Relaxed structures from a DFT study of these cases:
- an O vacancy near the interface of amorphous Al2O3 on bixbyite In2O3(001)
- an O vacancy with added 2 F near the interface of amorphous Al2O3 on bixbyite In2O3(001)

They can include metastable forms and reference structures, such as a clean host or a free molecule. Learned potentials proposed many of the starting structures, and made any amorphous part.

A periodic cell (Al44F2In48O137, charge +2), relaxed in r2SCAN:
231
Lattice="10.1571 0 0 0 10.1571 0 0 0 26.5713" pbc="T T T"
O 6.73 4.149 0.044
O 8.797 6.328 0.015
O 2.204 4.521 0.107
O 3.933 9.344 0.301
In 0.264 4.93 1
In 2.637 7.727 0.985
In 0.239 9.808 1.073
In 8.006 2.722 1.193
In 2.78 2.777 1.178
In 5.354 5.422 1.243
In 7.684 7.744 1.239
In 5.257 0.503 1.319
O 9.35 1.24 2.07
O 1.248 6.417 2.114
O 6.349 9.088 2.141
O 4.291 3.979 2.187
O 4.03 6.765 2.32
O 1.752 9.147 2.407
O 3.679 1.317 2.544
O 8.851 4.173 2.478
O 6.803 6.311 2.509
O 9.129 8.675 2.493
O 6.545 1.733 2.571
O 1.431 3.642 2.576
In 2.711 5.228 3.329
In 7.866 0.136 3.361
In 10.052 2.71 3.696
In 0.527 7.749 3.678
In 5.542 7.745 3.696
In 4.964 2.663 3.778
In 2.687 0.154 4.013
In 7.84 5.225 4.065
O 4.027 8.723 4.747
O 1.396 1.728 4.819
O 6.492 3.678 4.806
O 9.134 6.818 4.793
O 6.815 9.192 4.847
O 8.796 1.299 4.851
O 3.703 4.131 4.882
O 1.767 6.357 4.863
O 6.358 6.436 5.225
O 1.28 9.124 5.206
O 4.131 1.335 5.27
O 9.257 4.041 5.253
In 0.188 0.513 6.238
In 2.723 2.713 6.247
In 7.815 2.711 6.241
In 0.187 5.597 6.24
In 2.706 7.788 6.23
In 7.784 7.786 6.226
In 5.255 9.973 6.227
In 5.258 4.909 6.251
O 6.368 1.376 7.17
O 1.303 4.061 7.203
O 4.132 6.454 7.191
O 9.209 9.135 7.164
O 6.832 4.137 7.549
O 8.761 6.369 7.547
O 3.664 9.226 7.545
O 1.742 1.297 7.577
O 9.145 1.744 7.638
O 1.366 6.835 7.635
O 6.435 8.761 7.622
O 4.058 3.681 7.662
In 7.775 0.185 8.409
In 2.712 5.265 8.441
In 0.512 2.73 8.777
In 5.594 2.709 8.78
In 4.883 7.817 8.769
In 9.986 7.808 8.758
In 2.692 0.193 9.121
In 7.797 5.254 9.098
O 6.44 6.83 9.82
O 6.804 1.292 9.946
O 4.025 1.767 9.931
O 9.129 3.684 9.888
O 1.349 8.786 9.886
O 8.755 9.236 9.922
O 1.722 4.172 9.981
O 3.645 6.415 9.969
O 6.377 4.07 10.297
O 9.231 6.458 10.314
O 4.098 9.178 10.326
O 1.258 1.4 10.354
In 7.771 7.807 11.247
In 5.191 0.554 11.336
In 2.682 2.75 11.339
In 7.781 2.726 11.297
In 0.159 4.926 11.324
In 5.257 5.61 11.26
In 2.682 7.859 11.322
In 0.119 10.033 11.307
O 4.14 4.085 12.202
O 6.321 9.136 12.185
O 9.177 1.407 12.394
O 1.244 6.487 12.386
O 8.739 4.164 12.644
O 6.855 6.352 12.56
O 6.4 1.806 12.656
O 4.051 6.915 12.684
O 9.097 8.788 12.651
O 1.671 9.25 12.656
O 3.558 1.4 12.826
O 1.364 3.716 12.775
In 7.676 0.134 13.428
In 2.751 5.33 13.435
In 5.636 7.688 13.793
In 4.9 2.757 13.876
In 9.928 2.846 13.918
In 0.401 7.79 13.868
In 2.347 0.32 14.214
In 7.896 5.347 14.192
F 4.255 9.403 14.449
O 3.924 4.375 14.871
O 8.878 7.067 14.909
O 6.853 8.986 14.892
O 0.908 1.591 15.132
O 6.715 3.549 15.067
O 8.563 1.1 15.221
O 6.129 6.165 15.226
O 5.623 1.268 15.294
O 2.2 6.407 15.284
O 9.383 4.299 15.368
O 1.055 9.099 15.404
Al 7.129 1.959 15.81
Al 7.909 8.124 15.964
Al 4.569 0.069 16.112
Al 10.028 0.242 16.121
O 3.165 1.151 16.169
Al 5.944 4.718 16.182
Al 3.091 5.03 16.337
O 1.64 3.978 16.466
F 3.545 8.631 16.538
Al 1.976 7.547 16.705
Al 1.82 2.169 16.751
Al 0.109 4.907 16.763
O 9.064 9.079 16.942
O 4.619 4.087 17.174
O 7.389 4.903 17.348
O 0.268 6.614 17.252
O 6.925 7.648 17.352
O 0.532 1.145 17.558
O 7.295 2.101 17.568
O 5.546 10.005 17.554
O 3.065 6.248 17.679
O 1.418 8.643 18.069
Al 9.853 8.088 18.304
Al 7.982 3.546 18.377
O 9.759 4.015 18.352
Al 7.366 6.321 18.371
O 2.389 2.792 18.513
Al 5.78 8.455 18.499
Al 4.109 3.225 18.599
Al 6.509 0.862 18.697
O 4.167 8.229 19.167
Al 0.689 0.681 19.27
O 5.886 6.481 19.285
O 4.989 1.851 19.412
Al 1.038 3.575 19.44
Al 3.775 6.408 19.351
O 8.698 6.91 19.419
Al 2.532 8.757 19.398
O 6.802 9.419 19.563
O 9.698 9.486 19.639
O 6.895 3.941 19.714
O 4.162 4.557 19.735
O 2.389 0.301 19.825
O 7.684 1.438 20.042
O 0.236 2.166 20.21
O 2.134 7.239 20.198
O 1.744 4.679 20.635
Al 5.844 5.244 20.614
Al 8.196 9.835 20.637
Al 3.879 1.006 20.77
Al 6.441 2.535 20.864
Al 8.409 6.762 21.216
O 4.304 6.266 21.267
Al 3.554 4.224 21.486
Al 1.466 6.25 21.488
Al 9.231 2.259 21.594
O 3.048 2.418 21.57
O 5.511 1.163 21.712
O 5.376 3.877 21.795
O 7.114 5.726 21.817
O 7.841 8.367 21.792
O 3.672 9.46 21.797
O 7.728 2.996 22.041
O 9.889 6.105 21.977
O 9.084 0.53 22.053
Al 3.897 7.702 22.175
O 0.095 3.351 22.649
O 2.272 7.274 22.79
Al 1.81 2.788 22.889
O 1.426 0.906 22.985
Al 6.778 4.131 23.047
O 2.686 4.499 23.039
Al 2.884 10.127 23.208
Al 6.963 8.29 23.34
Al 10.088 0.039 23.403
Al 5.696 1.111 23.433
Al 9.763 4.941 23.396
O 5.209 7.779 23.479
O 0.012 8.527 23.965
O 6.879 9.988 24.019
O 4.098 0.846 24.143
O 6.237 2.634 24.107
O 8.155 4.71 24.148
O 5.467 5.15 24.32
O 0.749 5.775 24.527
O 7.815 7.276 24.491
Al 1.663 7.613 24.5
O 2.509 9.224 24.632
O 1.73 2.976 24.672
O 9.473 1.016 24.821
Al 2.367 4.771 24.882
Al 4.83 6.776 24.911
O 4.551 4.349 25.214
O 3.124 6.64 25.293
Al 7.888 0.389 25.39
Al 9.356 7.752 25.408
Al 7.445 5.67 25.498
Al 0.506 2.152 25.592
Al 3.242 0.366 25.742
Al 5.679 2.881 25.747
O 5.998 6.742 26.279
O 0.854 8.002 26.298
O 8.539 9.164 26.334
O 6.878 1.415 26.399
O 1.633 1.064 26.546
O 4.299 1.911 26.467
O 9.681 3.23 26.532

A periodic cell (Al44F2In48O137), relaxed in r2SCAN:
231
Lattice="10.1571 0 0 0 10.1571 0 0 0 26.5713" pbc="T T T"
O 9.589 3.176 -0.002
O 6.557 4.003 0.137
O 1.96 4.531 0.202
O 3.872 9.413 0.34
In 2.65 7.717 0.923
In 0.093 4.939 1.028
In 7.882 2.662 1.142
In 7.59 7.712 1.137
In 0.205 9.791 1.07
In 2.709 2.799 1.183
In 5.3 5.389 1.183
In 5.269 0.532 1.258
O 9.309 1.208 2.103
O 1.181 6.41 2.13
O 6.305 9.066 2.131
O 4.196 4.005 2.226
O 3.988 6.76 2.302
O 1.714 9.129 2.41
O 3.646 1.322 2.533
O 8.756 4.122 2.478
O 6.755 6.295 2.499
O 9.062 8.625 2.464
O 6.494 1.708 2.633
O 1.375 3.611 2.646
In 7.821 0.095 3.323
In 2.646 5.223 3.297
In 0.477 7.739 3.643
In 5.5 7.726 3.644
In 9.979 2.666 3.667
In 4.905 2.66 3.753
In 2.65 0.142 3.972
In 7.781 5.21 4.035
O 3.998 8.71 4.742
O 1.343 1.699 4.826
O 6.432 3.667 4.819
O 9.095 6.797 4.795
O 6.779 9.173 4.848
O 8.736 1.26 4.865
O 3.647 4.131 4.902
O 1.728 6.343 4.872
O 6.311 6.427 5.225
O 1.243 9.104 5.204
O 4.085 1.323 5.273
O 9.202 4.022 5.252
In 0.148 0.495 6.214
In 2.678 2.702 6.218
In 7.77 2.69 6.214
In 5.213 4.893 6.228
In 0.15 5.579 6.208
In 2.67 7.775 6.201
In 7.745 7.77 6.199
In 5.222 9.956 6.192
O 6.327 1.358 7.173
O 1.261 4.051 7.204
O 4.099 6.442 7.194
O 9.173 9.121 7.164
O 8.731 6.362 7.548
O 3.635 9.209 7.541
O 1.706 1.288 7.579
O 9.105 1.733 7.641
O 6.796 4.122 7.552
O 1.337 6.821 7.633
O 6.406 8.749 7.621
O 4.016 3.667 7.67
In 7.743 0.172 8.39
In 2.68 5.257 8.421
In 4.855 7.805 8.747
In 9.959 7.8 8.735
In 0.484 2.717 8.758
In 5.568 2.703 8.762
In 2.673 0.184 9.101
In 7.772 5.244 9.08
O 6.416 6.826 9.823
O 6.786 1.285 9.945
O 4.009 1.755 9.928
O 9.113 3.681 9.887
O 1.327 8.776 9.879
O 8.732 9.232 9.918
O 1.701 4.167 9.977
O 3.621 6.405 9.968
O 6.362 4.063 10.299
O 9.211 6.453 10.313
O 4.084 9.171 10.321
O 1.243 1.397 10.352
In 7.755 7.804 11.237
In 5.179 0.548 11.326
In 2.671 2.748 11.323
In 7.768 2.72 11.284
In 0.145 4.923 11.312
In 5.242 5.609 11.25
In 2.671 7.853 11.31
In 0.106 10.026 11.29
O 4.131 4.083 12.188
O 6.309 9.133 12.188
O 9.168 1.404 12.387
O 1.233 6.483 12.39
O 8.728 4.159 12.643
O 6.848 6.351 12.565
O 9.089 8.786 12.642
O 1.673 9.254 12.636
O 6.394 1.804 12.652
O 4.045 6.912 12.685
O 3.558 1.403 12.817
O 1.351 3.713 12.758
In 7.67 0.134 13.421
In 2.741 5.32 13.43
In 5.632 7.677 13.803
In 4.905 2.753 13.877
In 9.925 2.847 13.914
In 0.404 7.807 13.858
In 2.351 0.329 14.203
In 7.901 5.348 14.191
F 4.27 9.412 14.429
O 3.876 4.313 14.848
O 8.889 7.069 14.902
O 6.867 8.974 14.886
O 0.928 1.622 15.131
O 6.741 3.546 15.084
O 8.578 1.103 15.21
O 6.113 6.131 15.228
O 5.643 1.261 15.284
O 2.253 6.406 15.286
O 9.409 4.317 15.36
O 1.046 9.146 15.353
Al 7.144 1.95 15.817
Al 7.947 8.142 15.961
Al 4.587 0.063 16.11
Al 10.055 0.263 16.113
O 3.183 1.145 16.163
Al 6.021 4.712 16.236
Al 3.132 5.008 16.332
O 1.663 3.984 16.465
F 3.576 8.617 16.508
Al 2.034 7.492 16.741
Al 1.851 2.18 16.758
Al 0.137 4.906 16.767
O 9.102 9.092 16.931
O 4.658 4.069 17.162
O 0.32 6.618 17.235
O 6.975 7.637 17.335
O 7.46 4.903 17.369
O 5.589 9.998 17.534
O 0.564 1.154 17.555
O 7.327 2.099 17.566
O 3.116 6.225 17.678
O 1.471 8.648 18.041
Al 9.903 8.114 18.302
Al 8.035 3.524 18.404
O 9.806 4.026 18.359
Al 7.441 6.336 18.384
O 2.425 2.813 18.507
Al 5.831 8.446 18.491
Al 4.152 3.229 18.619
Al 6.521 0.868 18.713
O 4.207 8.234 19.124
Al 0.724 0.707 19.28
O 5.942 6.489 19.259
O 4.999 1.823 19.394
Al 3.818 6.416 19.37
O 8.779 6.958 19.393
Al 2.583 8.779 19.386
Al 1.095 3.599 19.469
O 6.845 9.42 19.545
O 9.737 9.508 19.623
O 6.928 3.914 19.707
O 4.223 4.567 19.738
O 2.422 0.316 19.817
O 7.698 1.441 20.041
O 2.171 7.251 20.145
O 0.262 2.19 20.195
O 1.824 4.714 20.633
Al 5.922 5.261 20.614
Al 8.229 9.857 20.647
Al 3.935 1.015 20.794
Al 6.511 2.556 20.924
O 4.368 6.31 21.243
Al 8.511 6.82 21.213
Al 3.642 4.229 21.52
Al 1.558 6.296 21.473
Al 9.323 2.282 21.643
O 3.105 2.438 21.555
O 5.556 1.202 21.743
O 7.272 5.713 21.69
O 5.461 3.915 21.798
O 7.858 8.397 21.782
O 3.724 9.48 21.784
O 9.16 0.541 22.033
O 9.998 6.162 21.95
O 7.796 2.976 22.096
Al 4 7.72 22.231
O 0.223 3.393 22.586
O 2.357 7.301 22.767
Al 1.904 2.808 22.934
O 1.474 0.938 22.959
Al 6.914 4.21 23.093
O 2.801 4.478 23.086
Al 2.922 10.14 23.203
Al 6.935 8.295 23.345
Al 10.148 0.047 23.407
Al 9.94 4.978 23.372
Al 5.718 1.168 23.489
O 5.215 7.752 23.527
O 0.106 8.537 23.935
O 6.893 10.011 23.994
O 4.096 0.899 24.131
O 8.417 4.676 24.137
O 6.164 2.713 24.171
O 6.104 5.382 24.153
O 7.949 7.363 24.419
O 0.869 5.84 24.502
Al 1.744 7.635 24.49
O 2.507 9.284 24.631
O 1.704 3.004 24.707
O 9.479 1.011 24.795
Al 4.852 6.361 24.906
Al 2.42 4.785 25.037
Al 7.487 5.782 25.25
Al 7.912 0.326 25.393
O 3.143 6.764 25.352
Al 9.446 7.752 25.387
Al 0.46 2.175 25.613
Al 5.329 3.216 25.637
O 4.215 4.592 25.564
Al 3.218 0.414 25.753
O 6.053 6.738 26.281
O 0.88 8.028 26.303
O 8.607 9.119 26.313
O 4.232 1.954 26.441
O 6.927 1.158 26.525
O 8.799 6.316 26.521
O 1.582 1.083 26.561

A periodic cell (Al44F2In48O137), relaxed in r2SCAN:
231
Lattice="10.1571 0 0 0 10.1571 0 0 0 26.5713" pbc="T T T"
O 9.595 3.189 0.004
O 6.562 4.017 0.141
O 1.966 4.545 0.207
O 3.877 9.426 0.346
In 2.655 7.731 0.929
In 0.099 4.952 1.033
In 7.887 2.675 1.147
In 7.595 7.725 1.143
In 0.211 9.805 1.076
In 2.714 2.812 1.188
In 5.305 5.403 1.188
In 5.274 0.546 1.264
O 9.315 1.221 2.109
O 1.187 6.423 2.136
O 6.31 9.08 2.137
O 4.201 4.019 2.232
O 3.993 6.773 2.308
O 1.719 9.142 2.416
O 3.651 1.336 2.538
O 8.761 4.136 2.483
O 6.76 6.308 2.505
O 9.067 8.639 2.469
O 6.499 1.722 2.638
O 1.38 3.624 2.651
In 7.826 0.109 3.329
In 2.651 5.237 3.302
In 5.505 7.739 3.649
In 0.482 7.752 3.648
In 9.984 2.68 3.672
In 4.91 2.673 3.758
In 2.655 0.156 3.978
In 7.786 5.224 4.04
O 4.003 8.723 4.748
O 1.348 1.713 4.832
O 6.437 3.681 4.824
O 9.1 6.811 4.8
O 8.742 1.273 4.87
O 3.652 4.145 4.908
O 1.733 6.356 4.877
O 6.784 9.187 4.854
O 6.316 6.441 5.231
O 1.248 9.117 5.21
O 4.09 1.337 5.279
O 9.207 4.036 5.257
In 0.153 0.509 6.22
In 2.683 2.715 6.224
In 7.775 2.704 6.22
In 5.218 4.907 6.234
In 0.155 5.593 6.213
In 2.675 7.789 6.207
In 7.75 7.783 6.204
In 5.227 9.969 6.197
O 6.332 1.372 7.179
O 1.266 4.065 7.21
O 4.104 6.455 7.2
O 9.178 9.134 7.169
O 3.639 9.223 7.546
O 1.711 1.301 7.585
O 9.11 1.747 7.647
O 6.801 4.135 7.558
O 8.736 6.375 7.553
O 1.341 6.835 7.639
O 6.411 8.762 7.627
O 4.021 3.68 7.676
In 7.748 0.185 8.395
In 2.685 5.27 8.427
In 9.964 7.813 8.741
In 0.489 2.731 8.764
In 5.573 2.716 8.768
In 4.86 7.818 8.753
In 2.678 0.198 9.107
In 7.777 5.257 9.086
O 6.421 6.839 9.829
O 4.014 1.768 9.934
O 9.118 3.694 9.893
O 1.331 8.79 9.885
O 8.736 9.245 9.924
O 6.79 1.298 9.951
O 1.706 4.18 9.983
O 3.626 6.419 9.974
O 6.367 4.076 10.305
O 9.216 6.466 10.319
O 4.088 9.185 10.327
O 1.248 1.41 10.358
In 7.76 7.817 11.243
In 5.184 0.561 11.331
In 7.773 2.733 11.29
In 2.676 2.761 11.329
In 0.15 4.936 11.318
In 5.247 5.622 11.256
In 2.676 7.866 11.316
In 0.111 10.039 11.296
O 4.136 4.096 12.195
O 6.314 9.146 12.194
O 9.172 1.417 12.394
O 1.238 6.496 12.397
O 8.732 4.171 12.649
O 6.853 6.363 12.571
O 9.093 8.799 12.648
O 1.677 9.267 12.642
O 6.399 1.817 12.658
O 4.05 6.925 12.691
O 3.563 1.416 12.823
O 1.355 3.726 12.765
In 7.675 0.147 13.427
In 2.745 5.333 13.437
In 5.636 7.69 13.808
In 4.91 2.765 13.883
In 9.93 2.859 13.92
In 0.409 7.82 13.864
In 2.356 0.341 14.21
In 7.906 5.361 14.197
F 4.275 9.425 14.436
O 3.881 4.326 14.854
O 8.894 7.081 14.909
O 6.873 8.987 14.892
O 0.933 1.635 15.137
O 6.746 3.558 15.091
O 8.583 1.116 15.217
O 6.118 6.144 15.234
O 5.648 1.273 15.29
O 2.258 6.419 15.293
O 9.414 4.33 15.366
O 1.051 9.159 15.36
Al 7.149 1.963 15.823
Al 7.952 8.155 15.967
Al 4.592 0.076 16.117
Al 10.06 0.276 16.12
O 3.188 1.158 16.169
Al 6.026 4.724 16.242
Al 3.137 5.02 16.338
O 1.668 3.996 16.472
F 3.58 8.63 16.515
Al 2.038 7.505 16.748
Al 1.856 2.193 16.765
Al 0.142 4.919 16.773
O 9.107 9.105 16.938
O 4.663 4.081 17.168
O 0.325 6.631 17.241
O 6.98 7.65 17.341
O 7.465 4.916 17.375
O 5.594 10.011 17.54
O 0.569 1.167 17.561
O 7.332 2.112 17.573
O 3.121 6.238 17.685
O 1.476 8.661 18.048
Al 9.908 8.126 18.308
Al 8.04 3.537 18.41
O 9.811 4.039 18.365
Al 7.446 6.349 18.39
O 2.431 2.825 18.514
Al 5.836 8.458 18.497
Al 4.157 3.242 18.625
Al 6.526 0.881 18.719
O 4.212 8.246 19.131
Al 0.729 0.719 19.286
O 5.948 6.502 19.266
O 5.004 1.836 19.401
Al 3.822 6.429 19.376
O 8.784 6.97 19.399
Al 2.588 8.792 19.392
Al 1.1 3.612 19.474
O 6.85 9.433 19.552
O 9.742 9.52 19.629
O 6.933 3.926 19.713
O 4.228 4.58 19.744
O 2.427 0.329 19.823
O 7.703 1.454 20.047
O 0.268 2.202 20.201
O 2.177 7.264 20.152
O 1.829 4.727 20.639
Al 5.927 5.273 20.62
Al 8.233 9.87 20.654
Al 3.94 1.028 20.8
Al 6.516 2.569 20.93
O 4.372 6.322 21.249
Al 8.516 6.832 21.219
Al 3.647 4.242 21.525
Al 1.563 6.308 21.48
Al 9.328 2.295 21.649
O 3.11 2.451 21.562
O 5.561 1.215 21.749
O 7.277 5.726 21.696
O 5.466 3.928 21.804
O 7.863 8.409 21.788
O 3.729 9.492 21.79
O 9.165 0.553 22.039
O 10.003 6.175 21.957
O 7.801 2.989 22.102
Al 4.005 7.732 22.237
O 0.227 3.406 22.592
O 2.362 7.314 22.773
Al 1.908 2.821 22.94
O 1.479 0.951 22.966
Al 6.919 4.223 23.099
O 2.805 4.492 23.091
Al 2.927 10.153 23.209
Al 10.153 0.06 23.413
Al 9.945 4.991 23.378
Al 6.94 8.308 23.352
Al 5.723 1.181 23.495
O 5.22 7.766 23.533
O 0.111 8.55 23.941
O 6.898 10.024 24
O 4.101 0.912 24.137
O 8.422 4.689 24.144
O 6.169 2.726 24.177
O 6.109 5.395 24.158
O 7.954 7.376 24.425
O 0.873 5.853 24.509
Al 1.749 7.648 24.497
O 2.511 9.297 24.637
O 1.709 3.018 24.712
O 9.485 1.024 24.801
Al 4.856 6.374 24.912
Al 2.425 4.799 25.043
Al 7.491 5.795 25.256
Al 7.917 0.34 25.399
O 3.148 6.777 25.358
Al 9.451 7.765 25.393
Al 0.466 2.189 25.619
Al 5.335 3.229 25.643
O 4.22 4.605 25.569
Al 3.223 0.428 25.759
O 6.058 6.751 26.286
O 0.885 8.041 26.309
O 8.612 9.132 26.319
O 4.238 1.967 26.447
O 6.932 1.172 26.53
O 8.803 6.329 26.527
O 1.587 1.096 26.567

A periodic cell (Al44F2In48O137), relaxed in r2SCAN:
231
Lattice="10.1571 0 0 0 10.1571 0 0 0 26.5713" pbc="T T T"
O 6.502 4.016 0.13
O 1.953 4.526 0.226
O 3.871 9.449 0.353
In 2.661 7.745 0.933
In 0.085 4.956 1.048
In 7.873 2.682 1.122
In 7.592 7.74 1.137
In 0.205 9.815 1.061
In 2.699 2.801 1.207
In 5.325 5.419 1.231
In 5.276 0.56 1.256
O 9.308 1.229 2.095
O 1.187 6.428 2.135
O 6.303 9.087 2.135
O 4.191 4.028 2.227
O 3.994 6.783 2.324
O 1.712 9.156 2.41
O 3.648 1.34 2.542
O 8.74 4.132 2.476
O 6.772 6.325 2.515
O 9.063 8.648 2.467
O 6.495 1.732 2.63
O 1.367 3.63 2.662
In 7.82 0.114 3.322
In 2.645 5.241 3.306
In 0.475 7.758 3.644
In 9.972 2.675 3.669
In 5.505 7.752 3.658
In 4.905 2.676 3.758
In 2.65 0.156 3.98
In 7.784 5.223 4.047
O 1.34 1.709 4.829
O 6.432 3.681 4.823
O 9.097 6.81 4.798
O 3.996 8.726 4.752
O 8.735 1.271 4.866
O 3.647 4.143 4.906
O 1.726 6.358 4.877
O 6.78 9.19 4.854
O 6.311 6.439 5.233
O 1.242 9.114 5.207
O 4.086 1.336 5.278
O 9.201 4.032 5.254
In 0.146 0.504 6.218
In 2.675 2.711 6.223
In 7.769 2.699 6.22
In 5.212 4.903 6.235
In 0.15 5.589 6.212
In 2.667 7.785 6.208
In 7.745 7.78 6.205
In 5.22 9.967 6.201
O 6.328 1.366 7.178
O 1.258 4.057 7.206
O 4.096 6.449 7.199
O 9.174 9.127 7.169
O 3.633 9.216 7.547
O 1.705 1.292 7.583
O 9.104 1.738 7.643
O 6.793 4.127 7.555
O 8.729 6.366 7.551
O 1.335 6.827 7.638
O 6.404 8.756 7.626
O 4.015 3.673 7.674
In 7.743 0.176 8.396
In 2.677 5.26 8.426
In 9.956 7.801 8.742
In 0.484 2.719 8.763
In 5.564 2.704 8.767
In 4.854 7.807 8.753
In 2.669 0.184 9.108
In 7.772 5.244 9.085
O 6.414 6.824 9.825
O 6.781 1.283 9.95
O 4.007 1.752 9.93
O 9.109 3.677 9.888
O 1.324 8.774 9.885
O 8.728 9.231 9.923
O 1.7 4.164 9.979
O 3.619 6.404 9.971
O 6.36 4.06 10.3
O 9.209 6.45 10.316
O 4.08 9.168 10.326
O 1.239 1.393 10.357
In 7.753 7.8 11.242
In 5.176 0.542 11.332
In 2.67 2.742 11.328
In 7.763 2.714 11.289
In 0.142 4.916 11.315
In 5.238 5.603 11.253
In 2.668 7.847 11.316
In 0.104 10.02 11.298
O 4.129 4.074 12.19
O 6.306 9.126 12.193
O 9.161 1.394 12.391
O 1.23 6.474 12.394
O 8.723 4.149 12.64
O 6.844 6.342 12.565
O 9.087 8.777 12.648
O 1.668 9.242 12.643
O 6.391 1.796 12.66
O 4.042 6.902 12.688
O 3.557 1.388 12.818
O 1.345 3.703 12.757
In 7.665 0.122 13.43
In 2.737 5.31 13.432
In 5.63 7.665 13.807
In 4.899 2.733 13.89
In 9.923 2.832 13.912
In 0.4 7.791 13.868
In 2.356 0.307 14.21
In 7.893 5.335 14.188
F 4.27 9.385 14.439
O 3.855 4.287 14.846
O 8.88 7.054 14.902
O 6.866 8.958 14.894
O 0.925 1.599 15.124
O 6.734 3.527 15.092
O 8.574 1.086 15.219
O 6.104 6.115 15.225
O 5.641 1.234 15.295
O 9.402 4.305 15.345
O 2.251 6.389 15.293
O 1.05 9.122 15.368
Al 7.138 1.931 15.825
Al 7.945 8.126 15.972
Al 4.587 0.031 16.126
Al 10.051 0.24 16.115
O 3.184 1.119 16.151
Al 6.02 4.701 16.24
Al 3.119 4.989 16.333
O 1.651 3.961 16.465
F 3.563 8.594 16.519
Al 1.853 2.153 16.748
Al 0.126 4.889 16.754
Al 2.028 7.475 16.757
O 9.106 9.072 16.939
O 4.652 4.054 17.15
O 0.306 6.599 17.225
O 6.981 7.621 17.348
O 7.449 4.89 17.373
O 0.572 1.122 17.55
O 7.311 2.075 17.576
O 5.576 9.962 17.559
O 3.089 6.196 17.691
O 1.473 8.599 18.092
O 9.783 3.989 18.323
Al 9.9 8.084 18.317
Al 8.017 3.506 18.401
Al 7.463 6.322 18.395
O 2.435 2.765 18.482
Al 5.822 8.397 18.531
Al 4.152 3.211 18.603
Al 6.515 0.841 18.726
O 4.184 8.191 19.144
Al 0.723 0.673 19.274
O 5.989 6.506 19.297
O 4.998 1.816 19.405
Al 1.075 3.561 19.404
Al 3.741 6.385 19.398
O 8.805 6.928 19.407
Al 2.564 8.735 19.459
O 6.831 9.404 19.572
O 9.727 9.488 19.625
O 6.927 3.904 19.715
O 4.241 4.559 19.713
O 2.414 0.292 19.837
O 7.7 1.43 20.056
O 0.253 2.163 20.17
O 2.185 7.209 20.251
O 1.82 4.688 20.497
Al 5.934 5.271 20.626
Al 8.23 9.825 20.657
Al 3.925 1 20.801
Al 6.484 2.549 20.923
Al 8.56 6.782 21.234
O 4.371 6.292 21.253
Al 3.635 4.211 21.452
Al 9.267 2.258 21.59
O 3.105 2.439 21.572
Al 1.655 6.144 21.607
O 5.541 1.197 21.747
O 7.3 5.684 21.707
O 5.438 3.918 21.8
O 7.879 8.362 21.791
O 3.72 9.485 21.795
O 9.154 0.525 22.031
O 10.041 6.123 21.986
O 7.758 2.95 22.107
Al 3.997 7.721 22.228
O 0.153 3.374 22.549
O 2.383 7.333 22.834
Al 1.833 2.834 22.862
O 2.585 4.642 22.867
O 1.471 0.955 22.964
Al 6.916 4.208 23.098
Al 2.919 10.153 23.217
Al 6.943 8.285 23.347
Al 10.146 0.06 23.409
Al 9.933 4.959 23.393
Al 5.726 1.168 23.491
O 5.217 7.751 23.525
O 0.103 8.555 23.952
O 6.902 10.009 23.991
O 4.105 0.904 24.14
O 6.16 2.715 24.175
O 8.413 4.661 24.164
O 6.109 5.388 24.157
O 7.949 7.359 24.433
Al 1.745 7.681 24.52
O 1.68 3.089 24.64
O 0.833 5.866 24.552
O 2.491 9.328 24.661
O 9.484 1.034 24.797
Al 4.832 6.359 24.896
Al 2.353 4.839 25.079
Al 7.479 5.783 25.259
Al 7.919 0.335 25.388
O 4.143 4.585 25.397
O 3.13 6.796 25.412
Al 9.448 7.749 25.392
Al 0.465 2.221 25.587
Al 5.284 3.248 25.601
Al 3.224 0.449 25.759
O 6.027 6.732 26.287
O 0.872 8.056 26.325
O 8.605 9.127 26.311
O 4.224 1.987 26.443
O 1.588 1.141 26.546
O 6.937 1.161 26.528
O 8.786 6.324 26.541
O 9.588 3.205 26.561
